Relaxed point defects in LaAl2Zn2 (I4/mmm)

Each is one defect in a periodic cell, named by the atoms that it adds and removes. Nearby atoms may have rearranged, and its site needn't be the most stable one. Unless it was free, the lattice is the bulk crystal's, which may come from another functional.

One La vacancy (Al20La9Zn20), relaxed in r2SCAN:
49
Lattice="-4.245 -8.49 0 -8.49 4.245 0 0 8.49 -10.9601" pbc="T T T"
La -4.243 4.226 -10.958
La -4.224 8.497 -10.955
Zn -6.355 2.114 -9.719
Zn -10.623 6.353 -9.722
Zn -6.371 6.368 -9.724
Zn -2.11 6.381 -9.716
Zn -6.38 10.627 -9.726
Al -4.242 -2.104 -8.224
Al -6.356 0.005 -8.218
Al -8.492 2.123 -8.222
Al -4.246 2.103 -8.227
Al -10.625 4.243 -8.219
Al -6.369 4.247 -8.217
Al -2.118 4.244 -8.22
Al -8.489 6.366 -8.222
Al -4.25 6.365 -8.224
Al -6.366 8.492 -8.224
Zn -8.493 -0.001 -6.721
Zn -4.246 0.002 -6.708
Zn -8.494 4.245 -6.715
Zn -4.242 4.239 -6.723
Zn -8.488 8.493 -6.723
La -6.366 -2.114 -5.495
La -10.62 2.131 -5.476
La -6.368 2.123 -5.48
La -2.115 2.114 -5.484
La -6.369 6.359 -5.465
Zn -8.489 4.243 -4.252
Zn -4.247 -4.248 -4.238
Zn -8.493 0.006 -4.238
Zn -4.241 0 -4.245
Zn -4.242 4.246 -4.239
Al -6.369 -4.247 -2.736
Al -8.485 -2.12 -2.736
Al -4.246 -2.121 -2.738
Al -10.617 0.001 -2.74
Al -6.366 -0.002 -2.743
Al -2.11 0.002 -2.741
Al -8.489 2.142 -2.733
Al -4.243 2.122 -2.738
Al -6.379 4.24 -2.742
Al -8.493 6.349 -2.736
Zn -6.355 -6.382 -1.234
Zn -10.625 -2.136 -1.244
Zn -6.364 -2.123 -1.236
Zn -2.112 -2.108 -1.238
Zn -6.38 2.131 -1.241
La -8.511 -4.252 -0.005
La -8.493 0.019 -0.002

One Zn vacancy (Al20La10Zn19), relaxed in r2SCAN:
49
Lattice="-4.245 -8.49 0 -8.49 4.245 0 0 8.49 -10.9601" pbc="T T T"
La -4.237 4.253 -10.959
La -8.501 8.479 -10.956
Zn -6.347 2.106 -9.7
Zn -10.627 6.343 -9.697
Zn -6.364 6.368 -9.728
Zn -2.113 6.393 -9.701
Zn -6.388 10.623 -9.705
Al -4.248 -2.043 -8.179
Al -6.29 0.005 -8.17
Al -4.245 2.038 -8.171
Al -8.493 2.115 -8.234
Al -10.687 4.239 -8.177
Al -2.123 4.246 -8.233
Al -6.373 4.252 -8.225
Al -8.482 6.379 -8.225
Al -4.255 6.358 -8.223
Al -6.353 8.483 -8.221
Zn -8.449 -0.006 -6.725
Zn -8.53 4.249 -6.737
Zn -4.249 4.199 -6.729
Zn -8.486 8.537 -6.733
La -6.37 -2.125 -5.468
La -10.606 2.126 -5.469
La -6.376 2.121 -5.471
La -2.119 2.127 -5.466
La -6.367 6.368 -5.488
Zn -4.244 -4.246 -4.242
Zn -8.496 0 -4.241
Zn -4.247 0.005 -4.241
Zn -8.485 4.245 -4.248
Zn -4.245 4.248 -4.238
Al -6.368 -4.251 -2.742
Al -8.497 -2.12 -2.74
Al -4.239 -2.117 -2.743
Al -10.616 -0.003 -2.738
Al -6.371 0.003 -2.741
Al -2.122 -0.002 -2.748
Al -8.49 2.123 -2.748
Al -4.245 2.124 -2.735
Al -6.367 4.246 -2.745
Al -8.485 6.369 -2.747
Zn -6.37 -2.124 -1.253
Zn -6.359 -6.374 -1.242
Zn -10.621 -2.128 -1.231
Zn -2.116 -2.119 -1.243
Zn -6.377 2.129 -1.24
La -8.482 -4.25 0
La -4.254 0.009 -0.032
La -8.485 4.245 -0.003

One Al vacancy (Al19La10Zn20), relaxed in r2SCAN:
49
Lattice="-4.245 -8.49 0 -8.49 4.245 0 0 8.49 -10.9601" pbc="T T T"
La -12.727 4.23 -10.935
La -8.485 4.247 -10.945
La -4.247 4.256 -10.941
Zn -6.363 6.389 -9.738
Zn -2.126 6.366 -9.744
Zn -6.369 10.589 -9.731
Zn -6.382 2.122 -9.623
Zn -10.593 6.365 -9.634
Al -6.406 -0.031 -8.217
Al -8.533 2.128 -8.197
Al -10.577 4.211 -8.218
Al -6.393 4.282 -8.215
Al -2.088 4.278 -8.22
Al -8.446 6.356 -8.205
Al -4.234 6.404 -8.238
Al -6.365 8.488 -8.219
Al -8.502 10.573 -8.243
Zn -4.247 -0.008 -6.815
Zn -4.241 4.255 -6.805
Zn -8.512 -0.001 -6.701
Zn -8.489 4.245 -6.702
Zn -8.467 8.489 -6.712
La -6.366 -2.125 -5.482
La -10.608 2.128 -5.468
La -6.389 2.118 -5.492
La -2.105 2.129 -5.5
La -6.37 6.361 -5.477
Zn -4.236 0.035 -4.289
Zn -4.243 4.221 -4.276
Zn -4.247 -4.249 -4.232
Zn -8.493 -0.002 -4.221
Zn -8.488 4.255 -4.23
Al -4.248 -2.101 -2.759
Al -6.352 0.005 -2.756
Al -4.249 -6.362 -2.724
Al -6.372 -4.267 -2.739
Al -8.508 -2.145 -2.737
Al -10.621 -0.02 -2.726
Al -2.129 0.026 -2.74
Al -8.483 2.13 -2.739
Al -4.224 2.127 -2.736
Al -6.357 4.251 -2.74
Zn -6.366 -2.124 -1.264
Zn -2.126 -2.117 -1.261
Zn -6.345 -6.368 -1.185
Zn -10.637 -2.131 -1.19
Zn -6.363 2.125 -1.248
La -8.498 0.002 -0.005
La -4.243 -0.002 0.001
